Relaxed structures: amorphous SiO2/HfO2 with an oxide layer of 50% Be and 50% Yb

Each slab has the added oxide between SiO2 below and HfO2 above. Learned potentials melted, quenched and relaxed it. DFT then relaxed only its middle, for up to 12 steps.

A slab (Be4Hf24O106Si24Yb4), relaxed in r2SCAN:
162
Lattice="10.5 0 0 0 10.5 0 0 0 28" pbc="T T F"
O 5.676 0.878 5.003
O 5.989 3.707 5.136
O 4.788 8.552 5.219
O 7.83 5.786 5.411
O 5.156 6.067 5.766
Si 5.198 10.013 5.822
Si 5.959 2.256 5.886
Si 6.423 5.077 5.912
O -0.001 6.681 5.858
O 2.629 6.923 5.898
Si 4.192 7.309 6.125
O 2.158 2.069 6.28
O 1.403 4.589 6.275
Si 8.938 6.659 6.266
O 8.448 8.192 6.259
O 8.978 0.225 6.494
O 7.445 2.252 6.509
O 3.774 10.405 6.492
Si 1.363 6.176 6.598
O 10.113 2.678 6.801
O 6.44 9.789 6.844
O 4.737 2.256 6.986
Si 1.163 3.161 6.961
Si 3.377 1.341 7.076
Si 8.837 1.728 7.106
Si 8.029 9.513 7.051
O 6.666 4.734 7.506
O 4.245 7.67 7.723
O 8.926 6.031 7.776
O 1.363 6.406 8.226
O 6.693 7.176 8.347
O 1.645 3.34 8.517
Si 7.486 5.762 8.46
O 2.813 1.052 8.573
O 8.643 1.626 8.714
O 8.263 9.516 8.662
Si 5.213 7.354 8.963
Si 2.176 2.191 9.499
Si 8.192 0.354 9.633
O 4.852 6.019 9.803
O 7.781 5.076 9.906
Si 1.138 6.377 9.851
O 5.242 8.594 9.982
O 3.447 2.853 10.245
O 6.702 0.651 10.291
O 10.297 5.597 10.337
O 1.042 1.601 10.382
O 2.414 5.593 10.48
O 1.17 7.821 10.645
O 9.215 0.252 10.903
Si 8.89 5.323 11.096
Si 3.853 5.938 11.09
Be 10.483 1.125 11.22
Si 5.11 8.583 11.596
Si 5.942 0.793 11.729
Si 3.749 3.135 11.765
O 4.073 7.339 11.91
O 4.792 10.161 11.917
O 4.266 4.656 12.023
O 8.31 6.49 12.007
O 5.102 2.223 12.085
O 9.058 4.037 12.173
Si 1.16 7.964 12.301
O 6.463 8.317 12.415
O 2.462 2.815 12.66
O 0.114 1.342 12.755
O 10.191 8.471 12.808
O 7.072 0.95 12.877
O 1.531 6.536 12.979
O 2.112 9.128 12.964
Yb 8.936 10.253 13.047
Si 1.28 2.155 13.55
Hf 7.36 7.041 13.642
Yb 6.365 3.008 13.789
Si 9.373 4.055 13.804
O 6.476 5.19 14.076
O 0.437 3.474 14.187
O 9.441 5.562 14.377
O 8.383 8.5 14.46
Be 9.956 8.507 14.491
O 8.328 3.092 14.574
O 2.105 1.298 14.673
O 10.369 10.136 14.74
Yb 1.017 5.852 14.838
Hf 2.073 9.627 14.868
O 4.328 3.591 14.976
O 5.609 7.447 15.005
O 4.166 10.225 15.196
O 0.548 7.84 15.456
O 6.197 1.915 15.567
Hf 5.085 5.365 15.552
O 3.204 8.019 15.554
Si 4.7 8.652 15.737
Hf 4.069 1.721 15.948
Be 9.743 0.126 16.029
O 9.42 1.537 16.562
O 1.732 4.757 16.601
Hf 7.656 2.674 16.764
O 6.322 4.376 16.77
O 1.738 9.893 16.934
O 9.135 4.104 17.073
O 5.536 9.037 17.061
O 9.422 9.612 17.115
Yb 0.543 2.971 17.186
O 2.494 1.968 17.277
O 4.333 5.945 17.346
Hf 0.54 8.278 17.508
O 4.835 1.31 17.688
O 9.441 7.183 18.118
O 7.449 1.276 18.254
O 1.873 7.13 18.313
Hf 2.407 5.315 18.415
Be 8.01 7.848 18.477
Hf 5.729 10.337 18.547
Hf 2.173 0.401 18.609
Hf 9.231 0.36 18.644
Hf 5.756 5.172 18.62
Hf 9.038 5.291 18.649
O 7.18 6.569 18.588
O 0.393 1.51 18.778
O 0.495 4.417 18.988
O 7.446 4.042 19.121
O 7.602 9.253 19.085
O 3.87 9.751 19.15
O 3.995 4.235 19.174
O 0.505 9.501 19.161
O 2.214 5.392 20.75
O 5.711 5.395 20.749
O 2.213 0.142 20.75
O 5.712 0.146 20.751
O 9.205 0.147 20.751
O 9.205 5.396 20.75
O 2.217 2.866 20.942
O 5.718 2.869 20.947
O 9.217 2.871 20.947
O 2.218 8.117 20.943
O 5.718 8.12 20.948
O 9.216 8.121 20.947
Hf 0.467 3.983 21.234
Hf 3.967 3.984 21.234
Hf 7.466 3.986 21.237
Hf 0.468 9.233 21.234
Hf 3.968 9.233 21.235
Hf 7.466 9.236 21.238
Hf 2.217 1.397 22.334
Hf 5.717 1.398 22.337
Hf 9.216 1.4 22.336
Hf 2.218 6.646 22.332
Hf 5.717 6.646 22.336
Hf 9.216 6.649 22.335
O 0.464 0.104 22.704
O 3.968 0.104 22.706
O 7.462 0.107 22.711
O 0.464 5.354 22.702
O 3.967 5.353 22.705
O 7.462 5.356 22.709
O 0.47 2.545 22.76
O 3.965 2.545 22.761
O 7.468 2.548 22.762
O 0.469 7.794 22.76
O 3.966 7.795 22.761
O 7.468 7.798 22.763

A slab (Be4Hf24O106Si24Yb4), relaxed in r2SCAN:
162
Lattice="10.5 0 0 0 10.5 0 0 0 28" pbc="T T F"
O 0.797 4.043 5.143
O 8.543 4.627 5.119
O 10.306 6.548 5.141
O 1.223 1.496 5.15
O 3.434 2.932 5.434
O 5.775 4.204 5.38
O 0.224 9.252 5.479
Si 10.056 5 5.623
Si 1.808 2.898 5.759
Si 1.114 0.074 5.931
Si 7.151 4.893 5.943
O 6.842 6.506 5.975
O 2.092 7.518 5.971
Si 0.482 7.724 6.023
O 2.669 10.062 5.985
Si 4.738 3.371 6.337
O 4.549 8.046 6.281
Si 3.081 8.616 6.619
Si 5.918 7.465 6.912
O 5.706 2.26 7.107
O 0.391 0.531 7.299
O 10.038 4.964 7.254
O 1.788 3.089 7.396
O 7.397 4.171 7.39
O 6.677 8.809 7.394
O 8.363 1.619 7.484
O 4.088 4.281 7.533
O 0.072 7.45 7.599
Si 7.131 2.637 7.874
Si 9.507 0.617 8.107
O 5.611 6.534 8.204
O 2.691 8.867 8.184
O 8.942 9.605 8.212
Si 2.647 4.184 8.269
O 1.87 5.605 8.258
Si 0.286 5.98 8.279
Si 7.537 9.067 8.739
O 2.707 0.914 9.094
Si 2.199 9.871 9.361
O 7.034 2.463 9.474
O 7.551 7.673 9.569
Si 6.179 6.79 9.71
O 7.018 10.318 9.666
O 9.383 1.12 9.751
O 2.827 3.51 9.752
O 10.271 5.866 9.764
O 0.707 9.922 9.898
Si 7.732 1.19 10.226
Si 2.752 1.984 10.306
O 5.083 7.775 10.375
O 6.353 5.557 10.702
O 3.034 9.425 10.674
Be 0.133 0.401 10.939
O 4.043 1.611 11.241
O 1.359 1.846 11.215
Si 4.216 8.651 11.345
O 7.725 1.373 11.765
Yb 10.211 5.88 11.783
O 5.213 9.802 12.047
O 8.428 5.088 12.249
Si 6.848 5.237 12.25
Be 1.11 2.732 12.419
Si 4.492 0.73 12.517
O 10.17 10.432 12.477
O 6.089 3.851 12.637
O 3.658 7.824 12.61
O 10.447 7.787 12.574
O 7.894 8.818 12.617
O 0.767 4.239 12.824
Si 9.447 8.981 12.933
Be 7.379 1.38 13.186
O 5.718 1.457 13.42
O 6.367 6.325 13.358
O 3.316 0.22 13.491
O 3.689 2.954 13.63
Yb 6.14 8.305 13.64
Si 5.261 3.109 13.776
O 0.84 2.152 13.902
Hf 2.676 8.652 14.151
O 8.323 1.325 14.345
Si 0.545 3.776 14.402
Hf 10.074 0.684 14.633
O 9.472 9.252 14.605
O 1.464 7.247 15.036
O 9.632 3.97 15.1
O 4.352 8.65 15.079
O 1.577 10.133 15.083
Yb 2.812 1.75 15.171
O 5.702 3.442 15.279
O 1.783 3.944 15.402
O 7.022 8.185 15.625
O 9.168 6.719 15.711
Be 7.61 6.754 15.662
Si 0.266 6.988 16.111
Hf 8.632 9.204 16.603
O 9.984 0.316 16.697
O 7.059 5.645 16.685
O 3.671 0.419 16.808
O 7.086 0.014 16.919
O 1.514 1.648 16.883
Hf 8.976 4.589 16.979
O 0.415 5.615 16.974
O 0.195 8.368 16.994
Yb 5.204 9.397 16.966
O 3.648 3.306 17.099
Hf 1.693 9.809 17.072
Hf 5.678 3.942 17.208
O 7.532 3.065 17.424
Hf 1.697 3.999 17.486
O 2.958 8.337 17.563
O 10.225 3.312 17.844
O 8.264 8.198 18.206
O 5.452 7.82 18.315
Hf 7.033 1.292 18.471
Hf 0.163 1.509 18.506
Hf 3.568 1.661 18.487
O 5.404 2.572 18.632
Hf 7.14 6.706 18.577
Hf 3.714 6.859 18.639
O 2.341 5.441 18.727
O 5.283 5.365 18.764
O 1.744 0.099 18.936
O 5.313 0.134 18.943
O 8.618 5.342 18.866
O 8.867 0.58 19.002
O 1.909 2.728 19.074
O 0.095 1.36 20.606
O 3.601 1.357 20.601
O 7.106 1.357 20.601
O 0.104 6.612 20.615
O 3.611 6.612 20.606
O 7.105 6.61 20.61
O 0.102 4.086 20.804
O 3.605 4.083 20.792
O 7.104 4.082 20.801
O 0.1 9.332 20.807
O 3.601 9.332 20.8
O 7.104 9.329 20.802
Hf 1.855 5.202 21.09
Hf 5.355 5.201 21.089
Hf 8.852 5.202 21.096
Hf 1.851 10.449 21.089
Hf 5.353 10.445 21.083
Hf 8.851 10.449 21.09
Hf 0.101 2.614 22.19
Hf 3.603 2.614 22.182
Hf 7.102 2.609 22.187
Hf 0.102 7.865 22.2
Hf 3.604 7.863 22.193
Hf 7.102 7.862 22.196
O 1.851 1.322 22.557
O 5.354 1.318 22.552
O 8.848 1.319 22.563
O 1.856 3.762 22.612
O 5.35 3.76 22.613
O 8.85 3.761 22.62
O 1.861 6.571 22.565
O 5.354 6.568 22.566
O 8.852 6.569 22.572
O 1.852 9.014 22.62
O 5.352 9.011 22.616
O 8.85 9.013 22.624

A slab (Be4Hf24O106Si24Yb4), relaxed in r2SCAN:
162
Lattice="10.5 0 0 0 10.5 0 0 0 28" pbc="T T F"
O 4.267 8.167 5.038
O 5.078 5.465 5.092
O 4.216 2.88 5.167
O 3.462 0.288 5.281
O 9.48 2.924 5.479
O 6.843 3.628 5.531
O 1.594 2.156 5.561
Si 5.203 6.975 5.717
O 1.657 8.867 5.677
Si 3.172 1.799 5.838
Si 5.261 3.991 5.792
O 6.788 7.422 5.82
Si 3.259 9.254 5.789
O 10.28 0.239 5.914
O 8.656 5.58 6.001
O 9.494 8.159 6.05
Si 0.085 1.847 6.11
Si 8.335 3.964 6.105
Si 0.212 9.227 6.401
Si 8.275 7.118 6.482
O 4.516 6.729 7.157
O 3.427 1.845 7.449
O 4.916 3.97 7.404
O 3.715 9.208 7.359
O 0.013 2.103 7.711
O 8.313 3.641 7.686
O 0.502 9.185 8.019
O 8.092 7.309 8.102
Si 3.869 7.798 8.157
Si 4.4 2.756 8.377
Si 9.313 2.744 8.579
O 2.362 7.375 8.585
O 5.733 1.923 8.772
Si 0.993 8.07 9.06
O 8.35 1.599 9.194
O 10.413 6.841 9.226
Si 8.819 7.079 9.53
O 4.682 7.977 9.518
O 3.677 3.24 9.738
Si 6.93 2.128 9.796
O 6.927 3.763 9.804
O 10 3.509 9.91
O 8.146 5.908 10.4
O 0.909 9.007 10.407
O 8.822 8.394 10.514
Si 6.96 4.913 10.885
Si 3.14 2.883 11.215
O 5.649 5.8 11.18
O 6.724 1.552 11.251
O 2.808 1.303 11.402
O 1.757 3.732 11.386
Si 0.139 3.813 11.368
Si 10.128 8.843 11.384
Yb 4.52 7.714 11.526
O 10.187 5.221 12.048
O 3.224 9.225 12.049
O 7.019 4.057 12.329
Be 6.701 2.431 12.438
O 4.26 3.211 12.39
O 0.202 7.733 12.401
O 9.644 10.05 12.357
Si 2.757 0.142 12.541
O 10.122 2.765 12.537
O 3.409 6.095 12.726
Yb 5.432 5.33 13.249
Si 10.242 6.408 13.154
O 1.367 0.317 13.43
O 5.959 7.402 13.364
O 6.279 1.603 13.734
O 3.709 0.552 13.854
Si 2.553 5.595 13.982
O 8.908 6.769 13.965
Si 9.56 10.157 13.963
Si 9.738 2.757 14.081
O 1.003 6.045 14.163
Hf 4.352 2.374 14.267
O 2.717 4.013 14.314
O 8.074 9.523 14.375
O 9.238 1.224 14.45
O 8.453 3.66 14.503
Hf 7.284 7.626 14.795
O 5.693 3.799 14.871
O 0.015 9.527 15.136
Hf 1.923 0.163 15.349
Hf 6.67 0.349 15.254
O 0.323 3.042 15.283
O 3.339 6.247 15.299
Si 7.2 4.18 15.407
O 6.924 5.753 15.373
O 2.864 8.972 15.45
Be 1.901 3.409 15.571
O 2.783 2.088 15.718
O 5.767 9.17 15.742
Be 2.651 7.547 15.799
O 5.284 1.499 16.125
O 8.004 0.461 16.923
O 7.66 3.558 16.854
O 8.064 7.818 16.852
Yb 9.513 2.198 17.012
O 2.41 4.142 17.036
O 0.563 0.552 17.102
Yb 9.612 9.252 17.22
O 3.225 0.258 17.258
O 2.768 7.463 17.331
Hf 4.214 8.942 17.338
Hf 3.812 5.71 17.382
Hf 3.983 2.317 17.514
O 5.08 4.131 17.694
O 5.312 7.047 17.655
O 0.115 2.975 18.453
Hf 7.044 7.55 18.536
O 5.804 9.372 18.515
Hf 1.794 0.14 18.737
Hf 6.973 0.453 18.747
O 5.606 1.924 18.739
Hf 6.806 3.763 18.7
O 0.596 8.92 18.721
Hf 1.317 4.407 18.813
O 0.439 6.114 18.837
O 7.598 5.637 19.025
O 2.793 2.088 19.115
O 8.147 2.193 19.111
O 8.279 9.243 19.129
O 3.124 5.495 19.204
O 3.181 9.282 19.207
Be 0.932 7.49 19.316
O 1.749 0.441 20.788
O 6.999 0.438 20.789
O 1.749 3.939 20.79
O 6.996 3.94 20.79
O 1.749 7.44 20.788
O 6.999 7.436 20.788
O 4.276 0.44 20.989
O 9.529 0.437 20.988
O 4.277 3.943 20.989
O 9.527 3.934 20.989
O 4.277 7.44 20.987
O 9.527 7.437 20.986
Hf 3.166 2.191 21.273
Hf 8.416 2.186 21.274
Hf 3.165 5.692 21.274
Hf 8.416 5.686 21.273
Hf 3.166 9.189 21.273
Hf 8.417 9.188 21.273
Hf 0.505 0.435 22.376
Hf 5.752 0.438 22.376
Hf 0.502 3.934 22.376
Hf 5.751 3.94 22.377
Hf 0.501 7.436 22.375
Hf 5.754 7.438 22.375
O 1.8 2.187 22.746
O 7.047 2.188 22.745
O 1.8 5.69 22.747
O 7.05 5.691 22.748
O 1.8 9.188 22.746
O 7.049 9.191 22.745
O 4.606 2.192 22.802
O 9.859 2.185 22.801
O 4.609 5.692 22.8
O 9.86 5.686 22.798
O 4.608 9.188 22.8
O 9.859 9.186 22.8

A slab (Be4Hf24O106Si24Yb4), relaxed in r2SCAN:
162
Lattice="10.5 0 0 0 10.5 0 0 0 28" pbc="T T F"
O 6.141 0.869 5.176
O 4.824 8.987 5.297
O 6.362 3.542 5.403
O 5.346 5.989 5.355
O 8.602 1.873 5.463
O 3.577 0.885 5.797
Si 7.016 2.098 5.803
Si 4.957 0.007 5.904
O 0.947 1.643 5.937
O 10.083 3.88 5.926
O 1.465 5.712 6.031
O 9.335 6.486 5.987
Si 5.143 7.518 5.964
Si 9.977 2.309 6.272
Si 5.979 4.816 6.333
O 6.708 7.78 6.445
Si 10.425 5.354 6.483
Si 2.174 0.802 6.617
O 1.809 9.721 6.589
O 3.753 7.246 6.827
Si 7.979 6.825 6.863
O 7.331 5.355 7.052
Si 2.366 6.455 7.181
O 6.782 2.084 7.416
O 5.356 10.391 7.502
O 5.014 4.557 7.613
O 1.222 7.476 7.727
O 9.706 1.882 7.819
Si 1.21 9.049 7.936
O 10.347 5.186 8.098
O 2.41 1.189 8.213
O 8.545 7.534 8.182
O 10.334 9.829 8.212
Si 6.513 0.741 8.273
O 2.702 5.34 8.308
O 7.905 10.429 8.292
Si 9.359 0.531 8.653
Si 4.13 4.897 8.929
O 2.192 9.332 9.213
Si 2.594 0.351 9.619
Si 10.302 5.301 9.715
O 6.245 1.179 9.775
O 4.463 6.201 9.826
Si 8.23 7.371 9.77
O 4.25 3.595 9.857
O 9.452 0.936 10.209
O 8.897 5.966 10.161
O 6.688 7.23 10.206
O 3.975 0.335 10.422
O 0.977 6.19 10.448
O 10.186 3.891 10.539
O 8.882 8.584 10.611
O 1.546 0.974 10.665
Si 5.513 6.473 11.004
Si 5.379 0.813 11.085
Si 0.105 0.876 11.338
Si 4.615 3.673 11.447
O 5.747 4.909 11.696
O 5.222 2.244 11.879
O 6.066 10.239 12.017
Si 1.098 6.483 12.071
Si 9.438 8.712 12.139
Si 10.156 3.714 12.162
O 3.275 4.088 12.191
O 10.381 10.027 12.189
O 0.019 2.143 12.348
O 5.173 7.161 12.418
O 10.304 7.398 12.493
O 0.707 4.922 12.685
O 2.423 7.019 12.74
O 8.831 3.92 13.104
O 7.572 6.285 13.051
Be 6.683 9.383 13.059
Be 6.082 5.992 13.191
O 8.204 8.868 13.203
Be 8.697 5.416 13.58
Hf 2.47 4.138 13.98
Yb 3.951 7.526 14.332
O 6.049 8.888 14.435
O 0.836 3.183 14.605
O 1.78 0.675 14.71
O 5.966 1.309 14.691
Yb 7.772 2.426 14.75
O 3.91 3.149 14.737
O 5.783 6.168 14.733
Hf 7.606 7.397 14.814
O 9.498 1.163 14.86
O 9.167 6.069 14.882
Si 0.551 1.666 15.009
O 2.717 5.771 15.014
Be 4.64 1.957 15.187
O 3.834 9.359 15.655
Hf 6.015 10.22 16.007
O 7.924 9.18 16.206
O 7.582 3.83 16.272
Hf 2.482 -0.001 16.49
O 4.265 1.25 16.607
O 7.541 1.164 16.702
O 0.531 1.597 16.694
O 4.131 6.932 16.738
O 0.594 9.572 16.674
O 7.53 6.689 16.765
O 0.699 6.884 16.815
Yb 5.74 5.38 16.912
Hf 9.356 0.111 16.955
Yb 9.498 5.447 16.952
Hf 2.399 5.712 17.008
O 0.973 4.322 17.264
O 3.742 4.273 17.389
O 5.831 9.218 17.806
Hf 7.56 2.702 18.178
Hf 0.639 8.209 18.242
O 2.556 9.307 18.21
Hf 4.302 2.567 18.306
Hf 0.485 2.762 18.338
Hf 7.634 8.037 18.258
Hf 4.198 8.115 18.321
O 9.231 3.827 18.364
O 5.98 3.863 18.375
O 9.285 9.245 18.429
O 9.403 1.348 18.668
O 2.388 1.771 18.678
O 9.353 6.778 18.716
O 5.915 1.429 18.819
O 2.433 6.78 18.775
O 5.886 6.805 18.769
O 0.647 2.678 20.39
O 4.141 2.681 20.388
O 7.649 2.678 20.387
O 0.646 7.928 20.385
O 4.141 7.93 20.385
O 7.649 7.928 20.382
O 0.65 0.151 20.579
O 4.149 0.155 20.579
O 7.65 0.153 20.581
O 0.652 5.4 20.581
O 4.149 5.404 20.58
O 7.651 5.402 20.574
Hf 2.399 1.272 20.872
Hf 5.9 1.27 20.871
Hf 9.401 1.27 20.872
Hf 2.399 6.521 20.871
Hf 5.901 6.52 20.866
Hf 9.402 6.519 20.867
Hf 0.65 3.934 21.974
Hf 4.149 3.937 21.971
Hf 7.651 3.936 21.967
Hf 0.649 9.183 21.969
Hf 4.148 9.187 21.969
Hf 7.65 9.182 21.968
O 2.398 2.645 22.344
O 5.899 2.645 22.339
O 9.4 2.642 22.343
O 2.397 7.894 22.34
O 5.899 7.894 22.334
O 9.399 7.891 22.337
O 2.402 5.087 22.401
O 5.902 5.086 22.395
O 9.399 5.085 22.396
O 2.4 10.336 22.398
O 5.899 10.334 22.397
O 9.4 10.333 22.399

A slab (Be4Hf24O106Si24Yb4), relaxed in r2SCAN:
162
Lattice="10.5 0 0 0 10.5 0 0 0 28" pbc="T T F"
O 1.266 4.502 5.097
O 0.423 7.21 5.205
O 9.204 5.132 5.274
O 2.024 1.841 5.422
O 6.231 4.824 5.462
O 7.524 7.031 5.53
O 1.295 9.807 5.49
O 9.134 9.117 5.645
O 6.347 9.361 5.611
Si 0.225 5.643 5.661
O 3.734 3.728 5.806
Si 2.143 3.384 5.926
Si 7.704 5.474 5.868
Si 0.193 8.676 5.93
O 3.873 10.435 6.014
Si 7.675 8.526 6.092
Si 2.305 0.413 6.156
Si 4.957 4.532 6.49
Si 5.14 9.681 6.687
O 4.251 5.845 7.129
O 0.579 5.734 7.255
O 7.866 5.01 7.417
O 4.654 8.32 7.426
O 1.551 3.405 7.468
O 0.396 8.59 7.522
O 2.048 0.667 7.739
O 5.615 3.677 7.707
O 7.579 8.41 7.717
O 5.914 10.472 7.889
O 7.849 2.363 8.156
Si 7.139 3.821 8.236
Si 4.088 7.032 8.216
Si 1.022 4.642 8.38
O 10.242 1.3 8.63
O 2.556 7.418 8.566
Si 7.001 9.549 8.712
Si 1.189 8.236 8.87
Si 1.157 0.672 9.054
O 8.2 0.001 9.213
Si 8.745 1.49 9.175
O 2.356 4.74 9.422
O 10.313 4.697 9.489
O 4.8 6.794 9.622
O 1.259 9.656 9.658
O 7.072 4.251 9.797
O 0.36 7.254 9.877
O 6.415 8.888 10.038
O 1.669 1.652 10.204
O 8.667 2.307 10.581
Si 0.06 5.857 10.64
Si 7.407 3.266 11.029
Si 2.618 4.649 11.058
Si 4.471 7.032 11.19
Be 6.864 8.375 11.363
O 3.43 8.263 11.545
O 6.221 2.347 11.627
O 1.262 5.35 11.619
O 3.834 5.578 11.595
O 9.399 6.141 11.713
Si 1.986 1.766 11.768
O 2.818 3.183 11.774
O 5.836 7.271 12.044
O 2.674 0.344 12.21
O 8.127 8.725 12.16
O 7.714 4.138 12.379
Si 2.566 9.238 12.549
O 0.674 1.942 12.706
O 1.092 8.632 12.796
Be 8.811 5.167 12.898
Hf 9.575 7.899 13.002
O 8.598 1.705 13.434
Hf 6.679 2.541 13.566
O 9.917 4.165 13.599
Si 9.997 2.509 13.656
O 5.663 0.717 13.963
O 8.422 6.401 13.967
O 3.439 9.205 14.037
Yb 6.214 6.582 14.154
O 6.194 4.233 14.579
O 5.948 8.77 14.612
O 9.368 9.087 14.602
Si 4.851 9.965 14.643
O 4.07 5.943 14.777
Yb 7.729 10.422 15.038
O 10.438 2.445 15.24
O 0.634 6.959 15.325
O 7.32 2.137 15.524
O 3.568 3.126 15.492
Yb 0.069 4.85 15.537
Yb 2.82 7.553 15.646
Si 3.755 4.705 15.805
O 4.381 10.489 16.145
O 6.48 6.434 16.327
Hf 10.325 8.547 16.291
Hf 6.713 3.768 16.46
O 8.596 5.023 16.513
O 2.304 5.273 16.451
Be 7.965 6.499 16.499
O 9.314 0.01 16.725
O 1.766 8.967 16.749
O 6.9 9.855 16.881
O 1.665 1.076 17.001
O 4.873 4.731 17.012
Hf 3.638 1.839 17.09
O 8.718 7.672 17.064
Hf 10.275 1.759 17.15
O 4.345 7.996 17.343
O 5.653 2.25 17.539
O 0.212 3.737 17.545
O 8.213 2.756 17.965
Hf 5.312 9.644 18.047
Hf 5.433 6.465 18.143
Be 6.977 1.758 18.173
O 2.888 3.089 18.363
O 10.385 8.891 18.406
Hf 8.322 9.301 18.413
Hf 1.575 10.065 18.445
Hf 8.98 4.587 18.539
Hf 1.95 4.745 18.505
O 3.601 0.273 18.715
O 7.163 5.494 18.8
O 6.601 8.191 18.758
O 3.526 5.941 18.947
O 7.072 0.474 18.994
O 0.106 0.891 18.978
O 0.092 5.732 18.968
O 1.796 4.53 20.576
O 5.299 4.522 20.579
O 8.795 4.525 20.576
O 1.791 9.776 20.576
O 5.297 9.773 20.581
O 8.787 9.776 20.579
O 1.796 1.8 20.778
O 5.296 1.797 20.785
O 8.794 1.801 20.78
O 5.293 7.047 20.77
O 1.794 7.053 20.762
O 8.791 7.05 20.766
Hf 0.043 0.686 21.066
Hf 3.544 0.686 21.072
Hf 7.045 0.683 21.073
Hf 0.042 5.935 21.054
Hf 3.542 5.933 21.06
Hf 7.043 5.931 21.06
Hf 1.796 3.272 22.162
Hf 5.297 3.268 22.166
Hf 8.797 3.271 22.164
Hf 1.792 8.517 22.155
Hf 5.294 8.514 22.16
Hf 8.792 8.515 22.158
O 0.045 4.561 22.527
O 3.543 4.56 22.532
O 7.048 4.559 22.534
O 0.039 9.806 22.53
O 3.538 9.804 22.534
O 7.041 9.803 22.54
O 0.047 2.12 22.593
O 3.545 2.12 22.599
O 7.047 2.118 22.601
O 0.044 7.365 22.582
O 3.54 7.365 22.586
O 7.042 7.363 22.587

A slab (Be4Hf24O106Si24Yb4), relaxed in r2SCAN:
162
Lattice="10.5 0 0 0 10.5 0 0 0 28" pbc="T T F"
O 4.432 2.27 5.166
O 1.666 3.479 5.283
O 6.175 0.134 5.451
O 9.395 3.806 5.51
O 7.003 2.709 5.583
O 8.606 9.774 5.835
Si 5.783 1.675 5.893
Si 3.135 2.977 5.899
O 7.207 5.324 6.126
O 6.801 7.912 6.108
Si 0.353 3.848 6.234
Si 7.929 3.869 6.236
O 0.163 8.031 6.157
Si 7.053 9.508 6.277
O 0.58 0.2 6.391
O 3.737 4.37 6.464
O 2.503 6.864 6.61
Si 10.016 9.482 6.574
O 2.725 1.775 6.904
O 0.433 5.36 6.851
Si 6.63 6.561 7.013
Si 0.928 6.899 7.064
Si 3.577 5.791 7.21
O 5.041 6.431 7.301
Si 1.262 1.297 7.394
O 0.365 2.667 7.381
O 5.627 1.62 7.527
O 8.175 3.65 7.823
O 6.676 9.743 7.85
O 9.646 9.429 8.142
O 7.392 6.573 8.457
Si 6.426 0.661 8.585
O 2.892 5.455 8.641
O 0.65 7.372 8.619
O 1.536 0.612 8.822
O 7.923 1.244 8.848
Si 8.033 2.861 9.207
Si 10.186 8.464 9.317
O 5.54 0.84 9.943
O 6.624 3.194 9.927
O 4.013 3.144 9.951
Si 3.549 4.722 9.975
Si 7.625 6.907 10.006
O 9.209 3.436 10.178
O 4.913 5.568 10.21
O 8.986 7.79 10.165
Si 1.453 0.153 10.361
O 0.516 9.295 10.439
Si 5.355 2.384 10.535
O 6.387 7.71 10.702
O 7.743 5.53 10.814
O 3.74 7.82 10.919
O 2.933 10.3 10.896
O 2.551 4.927 11.216
Si 5.024 6.838 11.183
O 0.77 1.249 11.326
Si 8.947 4.578 11.338
O 10.065 5.621 11.853
Si 3.411 9.085 11.866
O 5.451 2.384 12.133
O 8.673 3.768 12.712
O 5.257 6.563 12.716
O 1.2 3.35 12.815
Si 2.339 4.657 12.809
O 2.051 8.791 12.801
O 4.649 9.399 12.845
Si 0.818 1.751 12.874
Yb 10.371 7.614 12.905
O 8.533 8.823 13.152
Yb 6.496 8.145 13.311
O 1.446 5.84 13.465
O 9.888 1.603 13.635
O 3.609 4.217 13.612
O 1.854 0.797 13.683
Si 5.771 2.114 13.719
Be 8.517 2.629 13.791
O 7.34 1.559 13.874
Hf 10.241 4.63 13.985
Si 1.822 9.745 14.169
O 4.73 1.093 14.328
Be 4.699 10.088 14.371
O 9.576 6.431 14.48
Yb 8.734 10.415 14.548
O 0.32 9.258 14.556
O 5.842 3.472 14.664
Be 4.525 4.344 14.8
O 6.951 6.996 15.015
O 8.809 3.561 15.148
O 3.137 9.422 15.097
O 6.057 9.418 15.058
Be 8.346 6.585 15.309
O 0.869 3.891 15.4
O 4.06 4.746 16.258
O 8.587 9.346 16.46
O 8.605 1.447 16.567
Yb 6.955 3.063 16.588
Hf 6.676 8.295 16.611
O 1.511 1.742 16.749
Hf 10.213 2.932 16.726
O 8.538 6.887 16.836
O 1.389 7.063 16.8
O 4.791 7.492 16.789
Hf 2.973 8.424 16.942
O 4.812 2.216 16.988
O 1.246 9.536 17.026
Hf 2.977 3.243 17.165
Hf 10.175 8.289 17.229
O 8.839 4.033 17.709
O 6.434 4.774 17.782
O 1.056 4.042 17.863
O 6.478 9.945 17.903
Hf 4.827 5.885 18.109
O 3.462 9.961 18.084
Hf 8.369 0.401 18.255
Hf 1.394 0.548 18.323
Hf 4.975 0.796 18.331
Hf 8.167 5.703 18.393
Hf 1.534 5.822 18.4
O 3.304 4.655 18.62
O 10.169 1.719 18.695
O 6.601 7.123 18.724
O 3.114 7.208 18.747
O 9.931 9.63 18.669
O 6.799 1.832 18.756
O 3.065 1.882 18.828
O 10.159 6.845 18.78
O 1.402 0.676 20.423
O 4.903 0.68 20.423
O 8.41 0.676 20.424
O 1.401 5.926 20.424
O 4.9 5.929 20.422
O 8.409 5.927 20.424
O 1.401 3.204 20.619
O 4.898 3.207 20.616
O 8.399 3.204 20.621
O 1.398 8.454 20.623
O 4.898 8.456 20.62
O 8.395 8.453 20.622
Hf 3.149 2.093 20.907
Hf 6.648 2.094 20.908
Hf 10.15 2.091 20.907
Hf 3.147 7.343 20.909
Hf 6.646 7.343 20.91
Hf 10.147 7.341 20.91
Hf 1.401 4.678 22.008
Hf 4.899 4.678 22.007
Hf 8.402 4.678 22.008
Hf 1.399 9.928 22.009
Hf 4.899 9.929 22.008
Hf 8.399 9.927 22.009
O 3.148 0.723 22.38
O 6.651 0.723 22.378
O 10.151 0.721 22.381
O 3.151 3.532 22.433
O 6.647 3.533 22.432
O 10.15 3.532 22.431
O 3.149 5.974 22.381
O 6.65 5.972 22.379
O 10.151 5.972 22.383
O 3.149 8.783 22.434
O 6.645 8.782 22.436
O 10.146 8.781 22.433
